Relaxed structures from a DFT study of a Si dangling bond (backed by two O and one Si) near the interface of SiO2 on Si0.75Ge0.25(110) strained to Si

They can include metastable forms and reference structures, such as a clean host or a free molecule. Learned potentials proposed many of the starting structures, and made any amorphous part.

A periodic cell (Ge48H11O146Si256, net moment 1 μB), relaxed in HSE06:
461
Lattice="10.8886 11.5491 0 -10.8886 11.5491 0 -0.1192 0.8476 31.2664" pbc="T T T"
Si 1.511 4.098 0.556
Si -2.921 6.085 0.636
Si -9.389 11.873 0.643
Si 1.5 11.874 0.641
Si 1.512 15.647 0.554
Si -2.922 17.633 0.642
Si 2.863 6.042 0.684
Si 1.468 7.906 0.666
Si -8.159 9.885 0.727
Si 2.73 9.885 0.727
Si -2.953 13.72 0.655
Si 7.937 13.721 0.653
Si 2.863 17.592 0.683
Si 1.467 19.454 0.666
Si -4.178 8.039 0.85
Si -2.824 9.944 0.81
Si 8.065 9.944 0.813
Si -7.986 13.756 0.791
Si 2.903 13.756 0.79
Si 6.71 8.039 0.853
Si -4.259 11.777 0.869
Si 6.631 11.777 0.868
Si -4.203 15.691 0.853
Si 6.686 15.692 0.85
Si 0.002 0.308 2.518
Si -1.391 2.209 2.47
Si 0.018 4.127 2.461
Si -1.395 6.028 2.469
Si 0.002 11.857 2.516
Si -1.39 13.757 2.47
Si 0.018 15.676 2.461
Si -1.394 17.577 2.472
Ge 0.014 7.956 2.579
Si -1.35 9.93 2.62
Ge 0.014 19.505 2.58
Si -1.35 21.479 2.622
Si 4.027 6.05 2.719
Si -6.899 9.908 2.71
Si 3.99 9.909 2.711
Si 4.027 17.599 2.717
Ge -5.495 7.998 2.803
Ge 5.393 7.998 2.805
Si -5.543 11.801 2.796
Si 5.346 11.801 2.795
Si -6.839 13.734 2.801
Si 4.05 13.734 2.8
Ge -5.484 15.678 2.826
Ge 5.405 15.678 2.824
Si 1.283 4.166 4.492
Si -2.687 6.048 4.497
Si -9.655 11.822 4.549
Si 1.234 11.822 4.548
Si -2.729 13.747 4.471
Si 8.16 13.747 4.47
Si 1.283 15.715 4.492
Si -2.687 17.597 4.499
Si 2.667 6.051 4.607
Si 1.299 7.946 4.616
Ge -8.245 9.906 4.648
Ge -2.703 9.909 4.603
Ge 2.643 9.906 4.648
Ge 8.185 9.909 4.604
Si -4.103 11.843 4.623
Si 6.786 11.843 4.623
Si 2.667 17.6 4.606
Si 1.299 19.495 4.618
Si -4.062 7.948 4.678
Si 6.826 7.948 4.679
Ge -8.281 13.752 4.652
Ge 2.608 13.752 4.651
Si -4.028 15.684 4.67
Si 6.86 15.684 4.669
Si -0.04 0.244 6.513
Ge -1.424 2.17 6.482
Ge -0.022 4.153 6.496
Si 4.081 6.045 6.504
Si -1.393 6.092 6.465
Si -0.028 7.982 6.55
Si -0.039 11.794 6.513
Ge -1.424 13.719 6.482
Ge -0.022 15.702 6.496
Si -1.392 17.641 6.466
Si 4.081 17.595 6.503
Si -5.455 7.974 6.573
Si 5.433 7.974 6.574
Si -6.803 9.901 6.569
Si -1.377 9.891 6.581
Si 4.085 9.901 6.569
Si -5.429 11.809 6.563
Si 5.459 11.809 6.563
Ge -6.812 13.759 6.594
Ge 4.076 13.759 6.593
Si -5.419 15.697 6.559
Si 5.469 15.697 6.559
Si -0.028 19.531 6.553
Si -1.377 21.44 6.583
Ge -2.768 6.065 8.42
Ge -2.767 17.615 8.422
Si 1.334 4.109 8.48
Ge 2.716 6.054 8.471
Si -4.142 8.01 8.525
Si 1.337 8 8.47
Si 6.746 8.01 8.526
Si -8.15 9.875 8.502
Si -2.745 9.9 8.495
Si 2.739 9.875 8.501
Si 8.144 9.9 8.496
Ge -9.543 11.818 8.472
Si -4.097 11.817 8.49
Ge 1.345 11.818 8.472
Si 6.791 11.817 8.49
Si -2.765 13.74 8.468
Si 8.123 13.74 8.467
Si -8.188 13.773 8.532
Si 2.701 13.772 8.532
Si -4.115 15.653 8.493
Si 1.334 15.658 8.48
Si 6.773 15.653 8.493
Ge 2.716 17.603 8.471
Si 1.337 19.55 8.476
Si -1.401 2.189 10.389
Si -0.012 4.085 10.407
Ge -1.343 6.064 10.393
Si 4.077 6.088 10.427
Si 0.018 8.024 10.421
Si -1.377 9.903 10.409
Ge -5.486 11.815 10.443
Si -0.037 11.821 10.436
Ge 5.403 11.815 10.442
Si -1.4 13.738 10.39
Si -0.012 15.635 10.406
Ge -1.343 17.614 10.395
Si 4.077 17.638 10.427
Si 0.018 19.574 10.429
Si -1.377 21.451 10.41
Si -0.037 23.37 10.435
Si -5.46 7.988 10.477
Si 5.428 7.988 10.478
Si -6.855 9.862 10.468
Si 4.033 9.862 10.468
Si -6.88 13.752 10.464
Si 4.008 13.752 10.464
Ge -5.474 15.674 10.456
Ge 5.413 15.674 10.457
Si 1.318 4.101 12.348
Ge 2.674 6.067 12.347
Si -2.756 13.743 12.315
Si 8.131 13.743 12.313
Si 1.318 15.651 12.346
Ge 2.675 17.617 12.348
Ge -2.755 6.054 12.378
Si -4.145 7.994 12.432
Si 1.306 8.024 12.392
Si 6.742 7.994 12.433
Si -8.181 9.902 12.414
Ge -2.728 9.902 12.383
Si 2.706 9.901 12.413
Ge 8.161 9.901 12.384
Si -9.545 11.805 12.352
Si -4.114 11.838 12.398
Si 1.344 11.805 12.354
Si 6.774 11.837 12.399
Si -8.213 13.736 12.39
Si 2.676 13.737 12.391
Si -4.106 15.644 12.407
Si 6.781 15.643 12.408
Ge -2.754 17.605 12.38
Si 1.307 19.573 12.402
Ge -1.367 2.217 14.242
Ge -1.365 13.766 14.243
Si 0.009 4.155 14.292
Si -1.357 6.066 14.298
Ge 4.099 6.067 14.326
Si -0.028 7.981 14.333
Si -5.469 11.826 14.319
Ge 0.017 11.78 14.343
Si 5.416 11.825 14.317
Si -6.832 13.72 14.294
Si 4.055 13.72 14.295
Si -5.465 15.621 14.32
Si 5.424 15.62 14.323
Si 0.009 15.705 14.29
Si -1.357 17.615 14.302
Ge 4.101 17.616 14.326
Si -0.027 19.531 14.348
Ge 0.016 23.329 14.34
Si -5.462 8.036 14.389
Si 5.425 8.036 14.39
Si -6.856 9.921 14.382
Si -1.403 9.863 14.37
Si 4.029 9.92 14.383
Si -1.404 21.413 14.372
Si 1.459 4.102 16.148
Si 1.46 15.649 16.144
Ge -2.808 6.06 16.188
Si -4.128 11.824 16.246
Si 6.752 11.824 16.247
Si -8.11 13.721 16.249
Si 2.777 13.718 16.249
Si -4.145 15.638 16.248
Ge -2.813 17.607 16.189
Si 2.725 6.041 16.26
Ge 1.292 7.971 16.347
Si -2.808 9.904 16.256
Si 8.074 9.907 16.255
Si 1.356 11.848 16.33
Si -9.53 11.851 16.324
Ge -2.684 13.743 16.263
Ge 8.2 13.74 16.26
Si 6.745 15.64 16.252
Si 2.729 17.585 16.262
Si -4.2 8.02 16.385
Si 6.685 8.02 16.388
Si -8.179 9.925 16.365
Si 2.703 9.92 16.366
Ge 1.304 19.522 16.358
Si -1.371 17.489 18.044
Si 0.191 4.199 18.066
Si -1.373 5.937 18.05
Si 0.193 15.748 18.062
Si -1.216 2.327 18.165
Si 4.038 5.981 18.195
Si -1.482 9.976 18.172
Si -5.437 11.797 18.199
Si 5.443 11.79 18.202
Si -6.769 13.731 18.192
Si 4.116 13.728 18.195
Si -1.216 13.879 18.171
Si -5.438 15.654 18.213
Si 5.449 15.65 18.218
Si 4.042 17.53 18.198
Si -0.233 19.527 18.243
Si -1.481 21.527 18.162
Si -0.029 23.364 18.246
Si -0.242 7.975 18.253
Si -0.034 11.814 18.254
Si -5.608 7.947 18.361
Si 5.277 7.945 18.367
Si -6.892 9.979 18.368
Si 3.986 9.971 18.373
O -2.296 5.49 19.342
O -2.284 17.048 19.347
H -7.689 13.723 19.367
H 3.194 13.723 19.368
O -2.246 14.302 19.386
O 8.638 14.292 19.378
O 1.034 4.349 19.49
O -4.465 11.736 19.527
O 6.422 11.726 19.525
O 1.046 15.894 19.479
O 3.12 5.949 19.557
O -2.366 10.127 19.557
O 8.531 10.13 19.553
O -10.034 11.592 19.615
O 0.841 11.585 19.628
O -4.493 15.648 19.57
O 6.39 15.636 19.578
O 3.12 17.511 19.558
O -7.763 10.291 19.744
O 3.106 10.273 19.747
O -4.804 7.689 19.795
O 6.085 7.686 19.799
Si -2.922 4.114 19.922
Si -2.92 15.675 19.925
Si 1.921 5.329 20.429
Si 1.917 16.886 20.423
Si 0.285 7.919 20.528
Si -3.472 10.874 20.459
Si 7.422 10.871 20.456
Si 0.287 19.479 20.519
Si -9.116 10.66 20.57
Si 1.762 10.655 20.581
O 1.056 6.566 21.01
O 1.073 9.253 21.008
O 1.03 18.109 20.988
O 1.084 20.811 20.981
H -1.027 19.508 21.186
Si -4.782 8.203 21.322
Si 6.113 8.201 21.326
O -4.244 9.726 21.295
O 6.658 9.721 21.295
O -2.612 4.119 21.481
O -2.818 11.907 21.512
O 8.07 11.911 21.506
O -2.627 15.684 21.487
O 2.497 4.502 21.675
O 2.494 16.065 21.674
O -8.935 11.471 21.944
O -6.256 8.229 22.003
O 4.638 8.234 22.006
O 1.953 11.469 21.951
O -3.9 7.23 22.289
O -3.896 18.777 22.296
O -7.798 13.65 22.589
O 3.08 13.656 22.584
O -5.94 15.523 22.577
O 4.945 15.524 22.571
Si -7.533 15.234 22.742
Si 3.351 15.24 22.737
Si -2.165 4.61 22.929
Si -2.171 16.153 22.94
O -1.704 6.172 22.98
Si -3.192 12.385 23.009
Si 7.7 12.391 23.004
O -4.28 13.567 23.021
O 6.609 13.57 23.019
O -1.708 17.711 23.011
Si -8.815 12.531 23.154
Si 2.074 12.533 23.158
O -0.937 15.263 23.449
O -0.93 3.73 23.455
Si -2.781 7.282 23.476
Si -2.784 18.828 23.491
O 0.702 1.699 23.63
Si -6.435 8.347 23.607
Si 4.457 8.351 23.61
O 0.699 13.24 23.638
Si -4.807 14.968 23.605
Si 6.082 14.975 23.597
O -2.463 8.874 23.651
O -2.462 20.418 23.664
O -3.527 4.398 23.8
O -3.875 11.162 23.778
O 7.026 11.166 23.777
O -1.858 12.817 23.78
O 9.035 12.832 23.768
O -3.528 15.936 23.816
O -7.663 9.303 23.981
O 3.228 9.305 23.982
Si -0.682 2.301 24.176
O 4.113 6.883 24.219
O -5.053 8.915 24.245
O 5.837 8.924 24.248
Si -0.686 13.84 24.18
O 4.106 18.429 24.216
O 2.939 4.056 24.27
O 2.939 15.608 24.268
Si -3.652 9.714 24.405
Si 7.24 9.719 24.41
O -8.218 11.785 24.464
O 2.679 11.789 24.465
H 0.397 9.201 24.848
O 0.805 10.066 24.839
H 0.397 20.739 24.828
O 0.801 21.606 24.839
O -3.034 6.854 25.038
Si -8.494 10.272 24.974
Si 2.399 10.276 24.976
O -5.546 14.829 25.047
O 5.347 14.839 25.042
O -3.048 18.404 25.052
Si -6.991 15.357 25.559
Si 3.899 15.36 25.556
O -0.771 2.545 25.783
Si 3.612 6.71 25.752
O -0.774 14.092 25.785
Si 3.607 18.259 25.75
O 2.01 6.966 25.867
O 2.006 18.517 25.865
O -3.286 9.932 25.961
O 7.604 9.941 25.966
O -0.588 7.157 26.14
O -0.593 18.705 26.141
O -1.816 4.89 26.34
O 4.008 5.244 26.305
Si -2.069 6.483 26.287
O -1.819 16.438 26.343
O 4.004 16.794 26.305
Si -2.074 18.031 26.293
O -8.003 10.033 26.504
O 2.889 10.033 26.505
H -4.212 12.264 26.472
H 6.67 12.269 26.481
O -7.626 14.247 26.526
O 3.268 14.247 26.523
O 4.377 7.85 26.587
O -6.515 7.851 26.583
Si 0.815 7.046 26.947
Si 0.81 18.595 26.946
Si -1.418 3.45 26.958
Si -4.106 10.899 26.986
Si 6.781 10.904 26.992
Si -1.42 14.998 26.96
O -5.561 10.274 27.192
O 5.328 10.274 27.198
Si -6.802 9.279 27.284
Si 4.088 9.278 27.287
O -2.753 7.043 27.635
O -2.746 14.361 27.648
O 8.144 14.363 27.645
O -2.75 18.592 27.644
O -9.495 12.866 27.82
O 1.396 12.866 27.817
O 0.893 5.782 27.919
O 1.012 8.324 27.899
O 0.89 17.33 27.916
O 1.008 19.872 27.9
Si -8.225 13.846 27.957
Si 2.666 13.846 27.953
O -0.393 3.604 28.202
O -0.393 15.152 28.203
O -3.384 10.9 28.429
O 7.502 10.904 28.436
O -1 12.042 28.572
O 9.887 12.043 28.575
O 2.187 3.645 28.72
O -1.192 9.447 28.734
O 2.188 15.195 28.714
O -1.195 20.996 28.735
Si 0.806 4.473 28.833
O -7.019 8.89 28.843
O 3.869 8.89 28.846
O -7.125 13.062 28.849
O 3.765 13.063 28.846
Si 0.806 16.022 28.831
O -3.495 4.965 28.94
O -3.496 16.513 28.944
Si -3.458 6.562 29
Si -10.33 12.132 28.985
Si 0.56 12.133 28.983
Si -3.42 14.918 29.013
Si 7.47 14.919 29.01
Si -3.458 18.11 29.006
O -4.965 7.15 29.09
Si 0.369 9.198 29.075
O 1.128 10.625 29.148
Si -1.944 10.832 29.102
Si 8.944 10.832 29.105
O -4.941 14.408 29.104
O 5.949 14.409 29.103
O -4.964 18.698 29.094
Si 0.366 20.746 29.076
O 1.126 22.174 29.149
Si -6.119 7.995 29.853
Si 4.77 7.994 29.856
Si -6.077 13.634 29.934
Si 4.812 13.635 29.932
O -2.573 6.995 30.299
O -2.57 14.481 30.332
O 8.319 14.483 30.33
O -2.573 18.542 30.305
O 0.562 4.859 30.383
O -10.21 12.882 30.416
O 0.681 12.883 30.413
O 0.564 16.407 30.382
O 0.494 8.527 30.536
O 0.492 20.075 30.536
O 3.781 6.993 30.661
O -2.047 10.924 30.704
O 8.843 10.922 30.707
O 3.782 18.543 30.659
O -5.369 12.474 30.805
O 5.521 12.475 30.803
O -5.372 9.001 30.869
O 5.516 9 30.872
H -7.328 10.754 30.86
H 3.562 10.754 30.86
O -6.892 14.611 30.93
O 3.997 14.611 30.928
H -5.299 16.579 31.006
H 5.59 16.579 31.003

A periodic cell (Ge48H11O146Si256, charge -1), relaxed in HSE06:
461
Lattice="10.8886 11.5491 0 -10.8886 11.5491 0 -0.1192 0.8476 31.2664" pbc="T T T"
Si 1.509 4.1 0.546
Si -2.923 6.085 0.629
Si -9.387 11.875 0.644
Si 1.498 11.874 0.642
Si 1.511 15.646 0.556
Si -2.92 17.635 0.64
Si 2.865 6.043 0.678
Si 1.467 7.904 0.652
Si -8.157 9.886 0.73
Si 2.729 9.885 0.723
Si -2.952 13.72 0.654
Si 7.937 13.719 0.654
Si 2.86 17.591 0.687
Si 1.467 19.457 0.669
Si -4.181 8.038 0.846
Si -2.826 9.943 0.807
Si 8.066 9.944 0.812
Si -7.987 13.761 0.789
Si 2.903 13.755 0.789
Si 6.686 15.69 0.848
Si 6.711 8.04 0.852
Si -4.261 11.778 0.866
Si 6.63 11.776 0.869
Si -4.201 15.692 0.852
Si 0.003 0.309 2.518
Si -1.39 2.209 2.47
Si 0.018 4.129 2.457
Si -1.397 6.028 2.464
Si 0.001 11.856 2.517
Si -1.391 13.757 2.471
Si 0.018 15.676 2.462
Si -1.394 17.578 2.472
Ge 0.013 7.955 2.566
Si -1.352 9.929 2.617
Ge 0.014 19.506 2.582
Si -1.35 21.48 2.622
Si 4.026 6.05 2.715
Si -6.897 9.909 2.712
Si 3.988 9.909 2.708
Si 4.027 17.599 2.719
Ge -5.494 7.997 2.802
Ge 5.393 7.998 2.803
Si -5.543 11.803 2.794
Si 5.345 11.801 2.795
Si -6.84 13.736 2.799
Si 4.05 13.734 2.8
Ge -5.483 15.679 2.824
Ge 5.406 15.678 2.822
Si 1.281 4.167 4.49
Si -2.687 6.048 4.495
Si 1.233 11.821 4.549
Si -2.729 13.747 4.473
Si 8.16 13.748 4.472
Si 1.283 15.715 4.493
Si -2.687 17.598 4.5
Si 2.666 6.051 4.604
Si 1.297 7.946 4.605
Ge -2.704 9.909 4.602
Ge 2.643 9.905 4.646
Ge 8.185 9.91 4.605
Si -9.654 11.823 4.55
Si -4.104 11.844 4.623
Si 6.785 11.844 4.623
Si 2.667 17.6 4.608
Si 1.299 19.496 4.62
Si -4.063 7.948 4.677
Si 6.825 7.949 4.679
Ge -8.245 9.906 4.65
Ge -8.28 13.754 4.652
Ge 2.609 13.752 4.652
Si -4.029 15.684 4.67
Si 6.86 15.684 4.669
Si -0.039 0.246 6.514
Ge -1.424 2.171 6.484
Ge -0.022 4.155 6.496
Si 4.08 6.046 6.504
Si -1.394 6.093 6.464
Si -0.028 7.982 6.539
Si -0.039 11.794 6.514
Ge -1.424 13.719 6.485
Ge -0.023 15.703 6.498
Si -1.393 17.642 6.468
Si 4.081 17.595 6.506
Si -5.455 7.974 6.573
Si 5.433 7.974 6.574
Si -6.803 9.902 6.571
Si -1.378 9.891 6.58
Si 4.084 9.902 6.569
Si -5.429 11.81 6.565
Si 5.46 11.81 6.564
Ge -6.813 13.761 6.595
Ge 4.076 13.759 6.595
Si -5.419 15.698 6.56
Si 5.469 15.697 6.559
Si -0.028 19.532 6.555
Si -1.377 21.441 6.584
Ge -2.766 6.065 8.423
Ge -2.767 17.616 8.425
Si 1.333 4.111 8.482
Ge 2.716 6.055 8.472
Si -4.142 8.01 8.525
Si 1.336 8.001 8.458
Si 6.745 8.011 8.527
Si -8.15 9.876 8.504
Si -2.745 9.901 8.495
Si 2.738 9.875 8.501
Si 8.143 9.901 8.498
Ge -9.544 11.819 8.474
Si -4.099 11.818 8.492
Ge 1.344 11.818 8.475
Si 6.791 11.818 8.492
Si -2.765 13.741 8.472
Si 8.123 13.742 8.471
Si -8.189 13.775 8.534
Si 2.7 13.772 8.534
Si -4.115 15.653 8.495
Si 1.333 15.659 8.483
Si 6.772 15.654 8.494
Ge 2.716 17.603 8.474
Si 1.336 19.551 8.478
Si -1.401 2.191 10.394
Si -0.012 4.087 10.412
Ge -1.344 6.067 10.397
Si 4.075 6.088 10.431
Si 0.02 8.025 10.407
Si -1.378 9.902 10.408
Ge -5.487 11.818 10.447
Si -0.037 11.821 10.441
Ge 5.403 11.815 10.445
Si -1.401 13.737 10.395
Si -0.013 15.634 10.41
Ge -1.344 17.615 10.399
Si 4.076 17.639 10.429
Si 0.018 19.575 10.431
Si -1.378 21.453 10.412
Si -0.038 23.371 10.438
Si -5.459 7.989 10.479
Si 5.426 7.989 10.479
Si -6.855 9.863 10.471
Si 4.031 9.863 10.471
Si -6.882 13.754 10.467
Si 4.007 13.752 10.467
Ge -5.474 15.676 10.459
Ge 5.413 15.674 10.459
Si -2.756 13.744 12.322
Si 8.131 13.743 12.32
Si 1.316 4.104 12.355
Ge -2.753 6.054 12.385
Ge 2.674 6.071 12.352
Si -4.143 7.995 12.432
Si 1.303 8.025 12.375
Si 6.74 7.995 12.435
Si -8.181 9.904 12.417
Ge -2.726 9.904 12.383
Si 2.705 9.9 12.416
Ge 8.159 9.902 12.386
Si -9.545 11.807 12.355
Si -4.114 11.838 12.403
Si 1.342 11.805 12.362
Si 6.772 11.839 12.404
Si -8.213 13.739 12.394
Si 2.676 13.736 12.394
Si -4.107 15.644 12.412
Si 6.781 15.645 12.409
Si 1.318 15.651 12.35
Ge -2.756 17.606 12.384
Ge 2.675 17.616 12.352
Si 1.308 19.574 12.405
Ge -1.368 2.222 14.251
Si 0.007 4.162 14.302
Si -1.354 6.076 14.304
Ge 4.09 6.069 14.341
Si -0.013 7.982 14.317
Si -5.464 11.829 14.33
Si 5.412 11.821 14.322
Si -6.831 13.722 14.297
Si 4.057 13.721 14.299
Ge -1.365 13.763 14.253
Si -5.469 15.626 14.323
Si 5.429 15.621 14.328
Si 0.008 15.703 14.294
Si -1.358 17.614 14.305
Ge 4.105 17.616 14.327
Ge 0.015 23.333 14.343
Si -5.459 8.037 14.391
Si 5.419 8.037 14.39
Si -6.852 9.923 14.383
Si -1.399 9.854 14.365
Si 4.019 9.918 14.395
Ge 0.017 11.775 14.356
Si -0.029 19.532 14.35
Si -1.405 21.415 14.374
Si 1.462 15.646 16.147
Si 1.455 4.116 16.161
Ge -2.782 6.071 16.213
Si -8.116 13.733 16.247
Ge -2.818 17.607 16.19
Si 2.702 6.068 16.265
Si -2.787 9.896 16.262
Si 8.069 9.909 16.254
Si -4.115 11.814 16.255
Si 1.357 11.838 16.347
Si 6.746 11.827 16.254
Si -9.526 11.856 16.324
Ge -2.684 13.743 16.275
Si 2.774 13.71 16.25
Ge 8.201 13.743 16.273
Si -4.152 15.638 16.255
Si 6.76 15.654 16.252
Si 2.731 17.584 16.262
Si -4.189 8.021 16.379
Ge 1.226 7.971 16.372
Si 6.681 8.021 16.387
Si -8.176 9.928 16.365
Si 2.681 9.892 16.369
Ge 1.308 19.523 16.357
Si -1.368 17.484 18.041
Si 0.188 4.241 18.083
Si -1.347 6.005 18.087
Si 0.193 15.739 18.065
Si -1.202 2.351 18.173
Si 4.009 5.994 18.211
Si -1.46 9.918 18.179
Si -5.437 11.804 18.203
Si 5.426 11.777 18.206
Si -6.774 13.734 18.189
Si 4.117 13.728 18.192
Si -1.206 13.86 18.184
Si 5.454 15.649 18.21
Si -5.456 15.667 18.218
Si 4.05 17.532 18.194
Si -0.234 19.528 18.237
Si -1.475 21.535 18.155
Si -0.028 23.377 18.244
Si -0.04 11.777 18.271
Si -5.597 7.948 18.355
Si 5.271 7.944 18.365
Si -0.143 7.982 18.408
Si -6.884 9.978 18.366
Si 3.961 9.959 18.383
O -2.302 5.494 19.341
O -2.281 17.046 19.345
H -7.698 13.718 19.36
H 3.193 13.732 19.364
O -2.244 14.301 19.39
O 8.645 14.297 19.388
O 1.031 4.391 19.502
O 8.538 10.138 19.547
O -2.402 10.151 19.517
O 6.412 11.714 19.525
O 1.05 15.895 19.481
O 3.108 5.984 19.577
O 0.823 11.53 19.649
O -10.032 11.592 19.612
O -4.493 11.76 19.551
O 6.39 15.63 19.571
O -4.495 15.652 19.565
O 3.125 17.513 19.553
O -7.764 10.282 19.74
O -4.792 7.688 19.787
O 6.106 7.684 19.785
O 3.093 10.252 19.76
Si -2.922 4.124 19.921
Si -2.922 15.674 19.92
Si -3.479 10.88 20.449
Si 7.424 10.87 20.45
Si 1.925 16.889 20.419
Si 1.897 5.385 20.462
Si 0.289 19.479 20.513
Si 1.743 10.598 20.613
Si -9.115 10.659 20.564
Si 0.08 7.923 20.838
O 1.037 18.112 20.985
O 1.079 20.813 20.98
O 1.05 6.573 21.106
O 1.093 9.233 21.13
H -1.024 19.502 21.182
Si -4.756 8.2 21.313
Si 6.137 8.19 21.313
O -4.25 9.734 21.29
O 6.678 9.712 21.294
O -2.641 4.125 21.487
O -2.813 11.901 21.511
O 8.069 11.911 21.503
O -2.633 15.689 21.484
O 2.518 4.491 21.655
O 2.506 16.073 21.674
O -8.929 11.468 21.94
O 1.96 11.485 21.95
O -6.233 8.207 21.999
O 4.668 8.213 22.002
O -3.867 7.237 22.281
O -3.861 18.77 22.279
O -7.793 13.646 22.598
O 3.095 13.667 22.595
O -5.929 15.512 22.576
O 4.957 15.529 22.58
Si -7.528 15.235 22.73
Si 3.361 15.251 22.739
Si -2.167 4.592 22.935
Si -2.168 16.147 22.936
O -1.689 6.14 23.016
Si -3.181 12.374 23.008
Si 7.698 12.377 23.003
O -4.257 13.565 23.028
O 6.601 13.551 23.028
O -1.686 17.699 23.017
Si -8.807 12.524 23.154
Si 2.089 12.538 23.154
O -0.932 3.695 23.433
O -0.938 15.248 23.44
Si -2.74 7.292 23.459
Si -2.762 18.823 23.483
O 0.704 1.674 23.641
Si -6.419 8.334 23.6
Si 4.487 8.338 23.603
O 0.712 13.239 23.648
Si -4.798 14.964 23.605
Si 6.087 14.961 23.605
O -2.447 8.888 23.657
O -2.431 20.412 23.66
O -3.517 4.367 23.824
O 7.025 11.146 23.77
O -3.869 11.161 23.786
O -1.839 12.794 23.779
O 9.032 12.805 23.778
O -3.521 15.936 23.819
O -7.657 9.283 23.967
O 3.289 9.331 23.969
H 0.469 9.572 24.107
Si -0.683 2.28 24.173
O 4.12 6.88 24.216
O -5.05 8.917 24.247
Si -0.68 13.831 24.177
O 4.122 18.42 24.22
O 2.95 4.059 24.262
O 5.875 8.886 24.25
O 2.943 15.621 24.269
Si -3.646 9.709 24.409
Si 7.263 9.704 24.405
O -8.207 11.769 24.458
O 2.68 11.784 24.464
H 0.416 20.716 24.768
O 0.81 21.584 24.831
O 0.859 9.879 24.926
O -3.038 6.87 25.023
Si -8.484 10.255 24.96
Si 2.429 10.263 24.969
O -5.537 14.822 25.048
O 5.342 14.823 25.047
O -3.033 18.404 25.047
Si -6.983 15.356 25.551
Si 3.9 15.358 25.557
Si 3.61 6.702 25.745
O -0.775 2.54 25.779
O -0.774 14.089 25.783
Si 3.622 18.254 25.752
O 2.012 6.943 25.854
O 2.02 18.515 25.871
O -3.291 9.931 25.969
O 7.628 9.938 25.961
O -0.603 7.129 26.145
O -0.581 18.7 26.141
O -1.854 4.878 26.326
O 4.023 5.24 26.3
Si -2.085 6.478 26.273
O -1.813 16.437 26.344
O 4.014 16.789 26.312
Si -2.064 18.031 26.29
O -7.997 10.017 26.493
O 2.905 10.056 26.506
H -4.219 12.264 26.48
H 6.671 12.258 26.468
O -7.624 14.248 26.519
O 3.258 14.249 26.521
O -6.499 7.844 26.587
O 4.365 7.847 26.585
Si -1.425 3.452 26.947
Si 0.81 7.063 26.92
Si 0.821 18.595 26.947
Si -4.109 10.899 26.991
Si 6.793 10.895 26.982
Si -1.417 14.996 26.958
O -5.564 10.275 27.209
O 5.348 10.251 27.194
Si -6.799 9.272 27.282
Si 4.09 9.277 27.283
O -2.776 7.034 27.624
O -2.743 14.363 27.648
O -2.742 18.592 27.641
O 8.151 14.352 27.651
O -9.494 12.873 27.819
O 1.393 12.868 27.819
O 0.902 5.813 27.924
O 1.018 8.341 27.874
O 0.899 17.33 27.919
O 1.014 19.87 27.903
Si 2.665 13.846 27.953
Si -8.225 13.857 27.95
O -0.392 3.628 28.183
O -0.39 15.152 28.201
O -3.386 10.903 28.434
O 7.51 10.908 28.428
O -1.002 12.043 28.574
O 9.892 12.045 28.576
O 2.185 3.658 28.708
O -1.192 9.446 28.733
O 2.19 15.192 28.721
O -1.189 20.999 28.735
Si 0.807 4.495 28.817
O -7.025 8.881 28.842
O 3.873 8.895 28.845
O -7.128 13.073 28.847
O 3.767 13.062 28.844
Si 0.809 16.021 28.832
O -3.493 4.958 28.948
O -3.492 16.516 28.944
Si -3.463 6.556 28.994
Si -10.325 12.136 28.984
Si 0.558 12.134 28.984
Si -3.417 14.92 29.012
Si 7.475 14.912 29.012
Si -3.453 18.112 29.002
O -4.972 7.138 29.095
Si 0.373 9.197 29.058
O 1.128 10.628 29.149
Si -1.943 10.829 29.101
Si 8.948 10.835 29.103
O -4.939 14.412 29.106
O 5.953 14.403 29.106
O -4.959 18.703 29.091
Si 0.372 20.749 29.075
O 1.133 22.177 29.145
Si -6.124 7.989 29.853
Si 4.773 7.997 29.852
Si -6.079 13.64 29.932
Si 4.813 13.631 29.932
O -2.577 6.996 30.292
O -2.568 14.483 30.333
O 8.323 14.475 30.334
O -2.569 18.544 30.304
O 0.561 4.86 30.375
O -10.206 12.882 30.416
O 0.678 12.885 30.415
O 0.563 16.406 30.383
O 0.504 8.52 30.517
O 0.495 20.081 30.537
O 3.788 6.994 30.658
O -2.045 10.921 30.704
O 8.842 10.923 30.705
O 3.777 18.54 30.662
O -5.373 12.479 30.803
O 5.519 12.472 30.805
O -5.377 8.998 30.866
O 5.519 9.002 30.87
H -7.327 10.753 30.862
H 3.562 10.758 30.857
O -6.892 14.618 30.929
O 3.996 14.608 30.928
H -5.295 16.581 31.004
H 5.587 16.574 31.003
